Relaxed structures from a DFT study of these cases:
- a Si vacancy near the interface of nitrided SiO2 on 4H-SiC(11-20)
- a Si vacancy with added 4 H near the interface of nitrided SiO2 on 4H-SiC(11-20)

They can include metastable forms and reference structures, such as a clean host or a free molecule. Learned potentials proposed many of the starting structures, and made any amorphous part.

A periodic cell (C68H5N12O60Si107, charge -1), relaxed in r2SCAN:
252
Lattice="10.6618 0 0 0 10.0772 0 0.2082 1.0451 27.3764" pbc="T T T"
Si 2.633 0.171 0.603
C 2.722 2.132 0.559
Si 0.945 2.882 0.636
Si 8.013 0.402 0.732
Si 9.949 5.386 0.686
Si 6.195 7.817 0.715
C 6.3 9.69 0.7
Si 6.266 2.854 0.784
N 0.876 4.645 0.839
Si 4.588 5.286 0.779
Si 0.932 7.842 0.772
N 1.003 9.607 0.844
N 7.852 2.152 0.903
N 6.212 4.607 0.893
N 4.62 7.04 0.9
N 10.005 7.139 0.891
C 0.039 2.128 2.127
C 8.934 4.67 2.122
C 7.203 7.172 2.149
C 3.616 9.66 2.125
Si 0.073 0.24 2.172
Si 5.373 0.265 2.203
C 5.346 2.148 2.243
Si 3.581 2.747 2.206
Si 8.909 2.781 2.178
C 3.582 4.643 2.215
Si 1.816 5.272 2.199
Si 7.165 5.284 2.201
C 1.872 7.154 2.213
Si 3.643 7.752 2.209
Si 8.978 7.799 2.182
C 8.96 9.702 2.154
Si 2.716 0.219 3.714
Si 8.067 0.256 3.737
C 2.691 2.118 3.724
C 8.063 2.158 3.748
Si 0.914 2.755 3.724
C 0.932 4.646 3.732
Si 9.817 5.282 3.747
C 9.828 7.186 3.743
Si 6.295 7.799 3.736
C 0.936 9.685 3.736
C 6.284 9.693 3.725
Si 6.272 2.772 3.766
C 6.288 4.664 3.757
Si 4.499 5.274 3.764
C 4.515 7.176 3.761
Si 0.954 7.791 3.756
Si 0.054 0.241 5.281
Si 5.392 0.24 5.274
C 0.044 2.127 5.266
C 5.38 2.135 5.285
Si 3.599 2.753 5.278
Si 8.94 2.781 5.296
C 3.608 4.641 5.279
C 8.95 4.664 5.296
Si 1.829 5.261 5.274
Si 7.176 5.282 5.3
C 1.839 7.166 5.283
C 7.17 7.179 5.272
Si 3.615 7.794 5.292
Si 8.943 7.805 5.281
C 3.612 9.684 5.261
C 8.939 9.693 5.27
C 2.722 2.126 6.819
C 8.042 2.132 6.821
Si 0.945 2.747 6.806
Si 6.268 2.767 6.824
C 0.969 4.599 6.77
C 6.257 4.653 6.821
Si 4.477 5.274 6.835
C 4.501 7.174 6.825
C 9.823 7.203 6.805
Si 0.947 7.804 6.824
Si 6.276 7.796 6.815
C 0.947 9.693 6.822
C 6.274 9.687 6.812
Si 2.724 10.317 6.817
Si 8.051 10.322 6.815
Si 9.884 5.307 6.916
C 7.165 7.171 8.347
Si 5.386 10.327 8.349
C 5.377 2.143 8.355
C 10.712 2.134 8.358
Si 8.922 2.749 8.367
Si 3.597 2.778 8.364
C 8.875 4.602 8.357
C 3.574 4.661 8.362
Si 1.718 5.302 8.359
Si 7.147 5.269 8.36
H 10.714 5.87 8.357
C 1.854 7.199 8.354
Si 3.618 7.803 8.365
Si 8.944 7.806 8.355
C 3.615 9.692 8.359
C 8.938 9.695 8.358
Si 10.718 10.321 8.37
Si 9.879 5.302 9.798
C 2.718 2.128 9.913
C 8.037 2.13 9.916
Si 0.938 2.744 9.913
Si 6.264 2.768 9.89
C 0.967 4.597 9.948
C 6.257 4.654 9.902
Si 4.48 5.278 9.888
C 4.508 7.178 9.907
C 9.828 7.2 9.904
Si 0.953 7.802 9.89
Si 6.284 7.797 9.884
C 0.948 9.691 9.926
C 6.276 9.687 9.881
Si 2.726 10.317 9.906
Si 8.053 10.32 9.903
C 5.381 2.147 11.426
C 10.7 2.122 11.448
C 3.623 4.657 11.445
C 8.935 4.652 11.423
Si 1.836 5.254 11.439
Si 7.165 5.284 11.425
C 1.849 7.17 11.419
C 7.174 7.184 11.418
Si 3.627 7.796 11.446
Si 8.96 7.804 11.429
C 8.936 9.694 11.449
Si 5.397 10.323 11.411
Si 3.593 2.767 11.452
Si 8.923 2.766 11.453
C 3.611 9.694 11.457
Si 10.713 10.309 11.476
Si 9.84 5.281 12.936
C 2.664 2.144 13.041
C 8.019 2.131 13.042
Si 0.887 2.723 13.009
Si 6.253 2.775 12.977
C 0.93 4.625 12.991
C 6.269 4.662 13.017
Si 4.486 5.289 12.995
C 4.553 7.172 13.02
C 9.888 7.171 12.962
Si 0.995 7.785 12.97
Si 6.318 7.797 12.972
C 6.293 9.694 12.955
Si 2.704 10.336 13.001
Si 8.07 10.305 13.008
C 0.95 9.675 13.081
N 2.011 7.107 14.247
N 10.575 2.005 14.332
N 5.224 2.145 14.26
N 3.494 4.627 14.32
N 7.321 7.14 14.279
Si 1.879 5.37 14.414
Si 8.937 7.817 14.434
N 9.007 9.581 14.354
Si 5.345 10.458 14.366
Si 8.99 2.768 14.533
Si 3.641 2.875 14.462
C 8.999 4.67 14.543
Si 7.244 5.379 14.456
Si 3.587 7.821 14.476
C 3.649 9.687 14.483
Si 10.596 10.33 14.558
H 3.138 10.044 15.386
O 6.339 10.12 15.588
O 0.92 5.16 15.743
H 8.413 2.278 15.806
O 6.466 4.933 15.81
O 9.638 7.113 15.755
Si 9.977 5.501 15.907
O 4.178 7.324 15.913
O 3.144 2.521 15.999
O 0.438 9.9 16.086
O 4.155 4.684 17.136
Si 5.74 5.05 17.224
Si 6.394 10.014 17.164
Si 3.335 3.32 17.408
O 9.536 5.054 17.408
Si 4.638 7.594 17.431
O 5.141 9.116 17.641
O 7.776 9.334 17.589
Si 0.529 9.973 17.712
O 6.418 1.404 17.793
O 5.839 6.562 17.775
O 0.387 1.443 18.136
O 1.903 3.578 18.087
O 6.406 3.998 18.252
O 1.953 9.437 18.268
O 4.219 2.501 18.508
O 3.429 7.337 18.475
O 10.081 9.147 18.578
Si 5.827 2.565 18.715
Si 0.946 2.663 19.015
Si 9.874 5.024 18.982
Si 8.526 9.281 19.01
O 0.433 6.05 19.313
Si 2.743 8.513 19.341
O 10.326 3.543 19.452
O 7.887 8.024 19.799
O 8.62 5.491 19.91
O 8.263 10.588 19.946
O 3.934 9.329 20.066
O 6.3 2.334 20.229
O 1.817 2.156 20.278
O 1.785 7.913 20.505
Si 0.658 6.79 20.739
Si 8.432 6.864 20.77
Si 7.204 1.207 20.962
O 9.899 7.405 21.232
Si 4.557 9.783 21.48
O 6.143 10.15 21.459
Si 2.349 1.836 21.753
O 3.745 1.043 21.857
O 1.035 5.712 21.895
O 7.462 6.627 22.032
O 8.056 1.964 22.118
O 1.172 0.973 22.471
O 4.304 8.58 22.53
O 2.642 3.171 22.626
O 9.687 4.113 22.642
O 7.006 4.221 22.935
Si 8.329 3.278 23.037
Si 0.182 5.158 23.162
Si 6.84 5.798 23.293
O 5.302 6.306 23.55
Si 4.939 7.883 23.84
O 10.172 6.368 23.966
O 6.392 8.532 24.051
Si 1.021 10.844 24.07
Si 2.316 3.397 24.198
O 1.208 4.554 24.244
O 10.132 10.721 24.432
O 1.915 9.592 24.517
O 8.587 2.79 24.566
O 7.689 5.985 24.667
O 1.642 2.065 24.816
O 8.883 8.262 25.039
O 7.558 10.527 24.998
O 3.605 3.745 25.086
Si 9.097 6.663 25.118
O 4.004 8.223 25.128
Si 8.892 1.334 25.194
Si 7.428 8.939 25.196
Si 2.849 9.176 25.772
Si 4.044 3.994 26.624
O 9.538 6.126 26.575
O 6.902 8.405 26.617
O 3.393 10.495 26.608
O 9.164 1.313 26.776
O 5.598 3.475 26.826
H 0.415 3.614 26.774
O 4.115 5.623 26.838
O 1.881 8.371 26.786
H 5.969 11.083 27.188

A periodic cell (C68H5N12O60Si107, charge +1), relaxed in r2SCAN:
252
Lattice="10.6618 0 0 0 10.0772 0 0.2082 1.0451 27.3764" pbc="T T T"
Si 2.631 0.167 0.586
C 2.72 2.128 0.555
Si 0.947 2.878 0.622
Si 8.013 0.4 0.713
Si 9.944 5.386 0.672
Si 6.191 7.816 0.701
C 6.298 9.689 0.696
Si 6.264 2.854 0.771
Si 4.582 5.286 0.768
Si 0.932 7.838 0.763
N 1.002 9.6 0.849
N 7.848 2.151 0.907
N 0.868 4.639 0.861
N 6.205 4.605 0.896
N 4.618 7.036 0.909
N 10.006 7.135 0.899
C 0.037 2.123 2.124
C 8.928 4.668 2.122
C 3.613 9.657 2.125
Si 0.069 0.233 2.159
Si 5.371 0.263 2.19
C 5.344 2.146 2.24
Si 3.579 2.74 2.188
Si 8.907 2.778 2.165
C 3.576 4.639 2.219
Si 1.816 5.272 2.197
Si 7.157 5.287 2.189
C 1.868 7.15 2.223
C 7.197 7.173 2.15
Si 3.64 7.752 2.203
Si 8.972 7.8 2.171
C 8.956 9.701 2.153
Si 2.718 0.211 3.702
Si 8.062 0.252 3.722
C 2.692 2.114 3.722
C 8.06 2.156 3.746
Si 0.918 2.744 3.696
Si 9.809 5.287 3.716
C 9.822 7.185 3.748
Si 6.291 7.801 3.725
C 0.937 9.677 3.737
C 6.281 9.693 3.724
Si 6.266 2.768 3.753
C 0.924 4.636 3.76
C 6.275 4.662 3.757
Si 4.487 5.275 3.753
C 4.509 7.173 3.767
Si 0.949 7.783 3.75
C 10.699 2.122 5.247
Si 0.05 0.217 5.265
Si 5.395 0.238 5.267
C 5.382 2.135 5.285
Si 3.609 2.745 5.258
Si 8.922 2.767 5.284
C 3.597 4.635 5.3
C 8.929 4.659 5.268
Si 1.837 5.255 5.265
Si 7.147 5.291 5.283
C 1.829 7.147 5.304
C 7.167 7.184 5.275
Si 3.619 7.79 5.292
Si 8.936 7.814 5.274
C 3.611 9.679 5.261
C 8.935 9.696 5.272
C 2.737 2.127 6.815
C 8.045 2.145 6.825
Si 0.962 2.58 6.762
Si 6.265 2.769 6.822
C 6.272 4.658 6.827
Si 4.5 5.287 6.83
Si 9.758 5.343 6.801
C 4.502 7.18 6.833
C 9.822 7.208 6.82
Si 0.945 7.807 6.826
Si 6.28 7.808 6.815
C 0.946 9.696 6.824
C 6.276 9.696 6.813
Si 2.737 10.299 6.814
Si 8.051 10.327 6.817
C 0.908 4.691 6.873
H 0.53 4.018 7.673
C 10.72 2.139 8.348
C 5.381 2.152 8.356
Si 3.608 2.77 8.377
Si 8.925 2.766 8.364
C 3.613 4.662 8.367
C 8.94 4.663 8.354
Si 7.156 5.294 8.367
Si 1.883 5.356 8.419
C 1.845 7.214 8.365
C 7.168 7.187 8.35
Si 3.63 7.82 8.374
Si 8.938 7.817 8.367
C 3.616 9.703 8.364
C 8.941 9.703 8.361
Si 5.394 10.334 8.354
Si 10.718 10.31 8.382
C 2.718 2.148 9.916
C 8.049 2.151 9.909
Si 0.945 2.763 9.917
Si 6.268 2.776 9.898
C 0.946 4.662 9.895
C 6.277 4.664 9.902
Si 4.509 5.296 9.913
Si 9.822 5.297 9.909
C 4.513 7.192 9.909
C 9.841 7.189 9.891
Si 0.955 7.818 9.911
Si 6.29 7.816 9.894
C 0.95 9.703 9.928
C 6.281 9.704 9.883
Si 2.729 10.328 9.919
Si 8.057 10.333 9.909
C 10.708 2.146 11.44
C 5.387 2.162 11.426
C 3.622 4.671 11.44
C 8.929 4.657 11.447
Si 1.837 5.283 11.447
Si 7.155 5.302 11.448
C 1.852 7.189 11.421
C 7.181 7.198 11.419
Si 8.967 7.816 11.437
C 8.944 9.708 11.445
Si 5.403 10.337 11.422
Si 3.599 2.779 11.469
Si 8.923 2.763 11.47
Si 3.635 7.814 11.46
C 3.615 9.71 11.46
Si 10.72 10.325 11.488
C 8.024 2.142 13.042
C 2.671 2.159 13.043
Si 0.896 2.736 13.021
Si 6.255 2.786 12.989
C 0.934 4.64 12.982
C 6.27 4.676 13.02
Si 4.486 5.305 13.009
Si 9.847 5.299 12.969
C 4.556 7.187 13.019
C 9.891 7.186 12.962
Si 0.997 7.804 12.985
Si 6.322 7.813 12.985
C 6.296 9.707 12.956
Si 8.073 10.314 13.021
Si 2.71 10.352 13.016
C 0.954 9.693 13.081
N 2.018 7.12 14.242
N 10.577 2.018 14.324
N 5.228 2.156 14.259
N 3.494 4.639 14.316
N 7.326 7.152 14.279
Si 1.886 5.385 14.423
Si 8.938 7.832 14.449
N 9.014 9.594 14.351
Si 5.353 10.469 14.383
Si 8.995 2.781 14.546
Si 3.648 2.887 14.482
C 9.001 4.683 14.55
Si 7.243 5.392 14.477
Si 3.593 7.836 14.491
C 3.654 9.701 14.489
Si 10.603 10.342 14.576
H 3.145 10.056 15.396
O 6.359 10.124 15.584
O 0.919 5.165 15.733
H 8.412 2.28 15.809
O 6.458 4.935 15.81
O 9.649 7.123 15.752
Si 9.98 5.511 15.93
O 4.19 7.323 15.907
O 3.145 2.529 16.002
O 0.45 9.9 16.081
O 4.155 4.685 17.13
Si 5.739 5.052 17.239
Si 6.4 10.019 17.171
Si 3.336 3.325 17.427
O 9.533 5.058 17.413
Si 4.641 7.599 17.436
O 5.136 9.125 17.619
O 7.778 9.332 17.589
Si 0.535 9.973 17.721
O 6.417 1.417 17.774
O 5.845 6.569 17.769
O 0.386 1.448 18.114
O 1.897 3.579 18.085
O 6.411 4 18.254
O 1.961 9.44 18.266
O 4.224 2.504 18.514
O 3.422 7.335 18.46
O 10.084 9.141 18.568
Si 5.833 2.565 18.722
Si 0.939 2.659 19.013
Si 9.868 5.02 18.997
Si 8.53 9.276 19.014
O 0.429 6.042 19.316
Si 2.745 8.508 19.343
O 10.315 3.533 19.445
O 7.889 8.017 19.795
O 8.611 5.485 19.915
O 8.269 10.584 19.944
O 3.949 9.308 20.061
O 6.31 2.325 20.229
O 1.808 2.14 20.268
O 1.783 7.91 20.5
Si 0.659 6.786 20.742
Si 8.43 6.861 20.774
Si 7.21 1.197 20.966
O 9.899 7.398 21.236
Si 4.564 9.775 21.475
O 6.149 10.14 21.459
Si 2.349 1.822 21.741
O 3.746 1.035 21.84
O 1.04 5.707 21.897
O 7.462 6.626 22.038
O 8.06 1.951 22.126
O 1.177 0.957 22.467
O 4.301 8.582 22.537
O 2.637 3.16 22.615
O 9.687 4.108 22.642
O 7.006 4.212 22.938
Si 8.33 3.272 23.034
Si 0.185 5.149 23.158
Si 6.838 5.788 23.29
O 5.302 6.298 23.558
Si 4.941 7.876 23.835
O 10.181 6.359 23.972
O 6.394 8.529 24.054
Si 1.022 10.833 24.062
Si 2.311 3.382 24.182
O 1.204 4.538 24.247
O 10.135 10.708 24.436
O 1.905 9.575 24.526
O 8.589 2.785 24.569
O 7.686 5.978 24.671
O 1.65 2.048 24.816
O 7.56 10.52 25.027
O 3.601 3.736 25.079
Si 9.095 6.653 25.106
O 4.013 8.213 25.137
O 8.889 8.254 25.055
Si 8.897 1.33 25.186
Si 7.433 8.929 25.192
Si 2.853 9.162 25.761
Si 4.042 3.989 26.602
O 9.534 6.116 26.578
O 6.903 8.391 26.621
O 3.394 10.482 26.614
O 9.176 1.319 26.778
O 5.594 3.472 26.825
H 0.405 3.619 26.768
O 4.105 5.617 26.843
O 1.896 8.358 26.8
H 5.969 11.079 27.179

A periodic cell (C68H5N12O60Si107, net moment 1 μB), relaxed in r2SCAN:
252
Lattice="10.6618 0 0 0 10.0772 0 0.2082 1.0451 27.3764" pbc="T T T"
Si 2.632 0.175 0.597
C 2.722 2.136 0.559
Si 0.946 2.887 0.634
Si 8.013 0.406 0.726
Si 9.948 5.391 0.68
Si 6.194 7.821 0.709
C 6.3 9.695 0.701
Si 6.265 2.859 0.781
Si 4.585 5.291 0.773
Si 0.932 7.847 0.769
N 1.002 9.611 0.849
N 7.851 2.156 0.908
N 0.874 4.649 0.851
N 6.21 4.611 0.895
N 4.62 7.043 0.904
N 10.006 7.142 0.898
C 0.039 2.134 2.131
C 8.932 4.673 2.122
C 3.616 9.664 2.127
Si 0.072 0.246 2.168
Si 5.373 0.269 2.199
C 5.345 2.152 2.244
Si 3.58 2.75 2.2
Si 8.909 2.783 2.175
C 3.58 4.647 2.214
Si 1.816 5.278 2.204
Si 7.163 5.29 2.195
C 1.871 7.159 2.217
C 7.201 7.177 2.151
Si 3.642 7.758 2.206
Si 8.976 7.805 2.179
C 8.959 9.706 2.156
Si 2.716 0.224 3.708
Si 8.067 0.254 3.734
C 2.69 2.121 3.724
C 8.062 2.156 3.75
Si 0.916 2.759 3.722
C 0.932 4.651 3.749
Si 9.819 5.288 3.727
C 9.826 7.19 3.748
Si 0.95 7.802 3.746
Si 6.296 7.804 3.732
C 0.934 9.694 3.738
C 6.284 9.696 3.728
Si 6.269 2.772 3.762
C 6.284 4.667 3.756
Si 4.495 5.277 3.755
C 4.515 7.18 3.764
Si 0.057 0.246 5.281
Si 5.395 0.245 5.273
C 0.046 2.137 5.274
C 5.382 2.137 5.29
Si 3.6 2.746 5.272
Si 8.935 2.768 5.289
C 3.613 4.625 5.27
C 8.933 4.657 5.273
Si 1.83 5.276 5.298
Si 7.158 5.288 5.291
C 1.834 7.188 5.283
C 7.172 7.183 5.276
Si 3.621 7.812 5.286
Si 8.946 7.805 5.286
C 3.612 9.697 5.264
C 8.942 9.694 5.279
C 2.714 2.137 6.823
C 8.047 2.144 6.83
Si 0.933 2.752 6.819
Si 6.268 2.768 6.826
C 0.916 4.631 6.826
C 6.27 4.657 6.829
Si 4.478 5.28 6.828
Si 9.819 5.283 6.819
H 2.72 5.994 6.825
C 4.508 7.191 6.831
C 9.83 7.179 6.824
Si 0.941 7.813 6.824
Si 6.287 7.808 6.816
C 0.942 9.696 6.829
C 6.277 9.694 6.815
Si 2.72 10.322 6.817
Si 8.055 10.327 6.821
C 5.382 2.14 8.359
C 10.71 2.136 8.365
Si 3.604 2.754 8.372
Si 8.934 2.764 8.371
C 3.615 4.632 8.386
C 8.933 4.653 8.363
Si 1.835 5.281 8.35
Si 7.159 5.287 8.363
C 1.833 7.19 8.364
C 7.169 7.18 8.352
Si 3.616 7.814 8.374
Si 8.944 7.802 8.36
C 3.609 9.699 8.364
C 8.942 9.692 8.362
Si 5.389 10.326 8.353
Si 10.717 10.323 8.376
C 2.709 2.138 9.919
C 8.042 2.141 9.914
Si 0.931 2.76 9.907
Si 6.265 2.768 9.895
C 0.937 4.649 9.9
C 6.274 4.657 9.904
Si 4.5 5.284 9.908
Si 9.823 5.279 9.902
C 4.509 7.183 9.91
C 9.836 7.176 9.894
Si 0.95 7.802 9.904
Si 6.286 7.806 9.89
C 0.945 9.691 9.928
C 6.277 9.693 9.884
Si 2.721 10.322 9.915
Si 8.055 10.324 9.903
C 10.703 2.135 11.446
C 5.381 2.153 11.427
C 3.617 4.662 11.443
Si 1.831 5.272 11.432
Si 7.151 5.291 11.442
C 1.848 7.18 11.421
C 7.177 7.188 11.42
Si 8.963 7.804 11.43
C 8.939 9.697 11.446
Si 5.398 10.328 11.417
Si 3.591 2.77 11.461
Si 8.919 2.752 11.467
C 8.924 4.646 11.45
Si 3.629 7.804 11.454
C 3.61 9.7 11.46
Si 10.716 10.315 11.481
C 2.666 2.149 13.045
C 8.018 2.131 13.045
Si 0.89 2.727 13.016
Si 6.25 2.776 12.984
C 0.93 4.631 12.981
C 6.265 4.666 13.02
Si 4.48 5.295 13.004
Si 9.843 5.288 12.962
C 4.552 7.177 13.02
C 9.887 7.176 12.962
Si 0.995 7.793 12.979
Si 6.318 7.803 12.98
C 6.292 9.697 12.956
Si 2.705 10.342 13.011
Si 8.069 10.304 13.015
C 0.95 9.682 13.082
N 2.013 7.111 14.245
N 10.574 2.009 14.33
N 5.224 2.147 14.262
N 3.491 4.631 14.319
N 7.322 7.143 14.28
Si 1.881 5.375 14.416
Si 8.935 7.822 14.442
N 9.009 9.584 14.353
Si 5.347 10.461 14.377
Si 8.99 2.77 14.542
Si 3.642 2.878 14.475
C 8.996 4.673 14.55
Si 7.24 5.383 14.469
Si 3.589 7.826 14.485
C 3.65 9.692 14.488
Si 10.598 10.334 14.568
H 3.14 10.047 15.394
O 6.35 10.119 15.586
O 0.916 5.158 15.735
H 8.409 2.275 15.81
O 6.458 4.931 15.811
O 9.642 7.115 15.753
Si 9.976 5.503 15.92
O 4.183 7.321 15.911
O 3.143 2.524 16.004
O 0.441 9.898 16.084
O 4.153 4.685 17.135
Si 5.737 5.05 17.234
Si 6.396 10.017 17.168
Si 3.333 3.323 17.421
O 9.533 5.055 17.412
Si 4.639 7.596 17.434
O 5.138 9.12 17.629
O 7.776 9.337 17.592
Si 0.532 9.973 17.718
O 6.412 1.413 17.78
O 5.841 6.566 17.772
O 0.388 1.446 18.124
O 1.898 3.58 18.087
O 6.406 4 18.255
O 1.957 9.438 18.266
O 4.219 2.505 18.515
O 3.425 7.336 18.468
O 10.082 9.145 18.575
Si 5.828 2.566 18.721
Si 0.941 2.662 19.016
Si 9.869 5.022 18.992
Si 8.527 9.28 19.015
O 0.429 6.045 19.314
Si 2.744 8.511 19.342
O 10.317 3.537 19.449
O 7.886 8.021 19.797
O 8.614 5.489 19.913
O 8.266 10.588 19.948
O 3.942 9.317 20.064
O 6.305 2.329 20.23
O 1.81 2.151 20.275
O 1.782 7.912 20.501
Si 0.657 6.789 20.74
Si 8.429 6.864 20.773
Si 7.207 1.204 20.968
O 9.898 7.403 21.233
Si 4.56 9.779 21.479
O 6.145 10.146 21.46
Si 2.348 1.831 21.75
O 3.744 1.04 21.846
O 1.037 5.711 21.895
O 7.461 6.628 22.036
O 8.057 1.96 22.125
O 1.173 0.969 22.471
O 4.302 8.583 22.536
O 2.642 3.167 22.622
O 9.687 4.113 22.642
O 7.006 4.219 22.939
Si 8.33 3.277 23.038
Si 0.183 5.156 23.161
Si 6.839 5.796 23.294
O 5.302 6.305 23.557
Si 4.94 7.883 23.841
O 10.176 6.366 23.969
O 6.393 8.534 24.054
Si 1.022 10.842 24.068
Si 2.315 3.393 24.192
O 1.207 4.55 24.246
O 10.134 10.717 24.437
O 1.913 9.588 24.521
O 8.589 2.791 24.569
O 7.688 5.985 24.67
O 1.645 2.061 24.817
O 8.886 8.262 25.046
O 7.56 10.527 25.013
O 3.604 3.744 25.084
Si 9.097 6.662 25.113
O 4.01 8.224 25.135
Si 8.896 1.335 25.193
Si 7.431 8.938 25.195
Si 2.852 9.175 25.769
Si 4.044 3.996 26.615
O 9.537 6.127 26.577
O 6.905 8.403 26.621
O 3.393 10.494 26.612
O 9.17 1.32 26.78
O 5.596 3.478 26.828
H 0.41 3.621 26.776
O 4.113 5.625 26.838
O 1.886 8.372 26.792
H 5.969 11.087 27.187
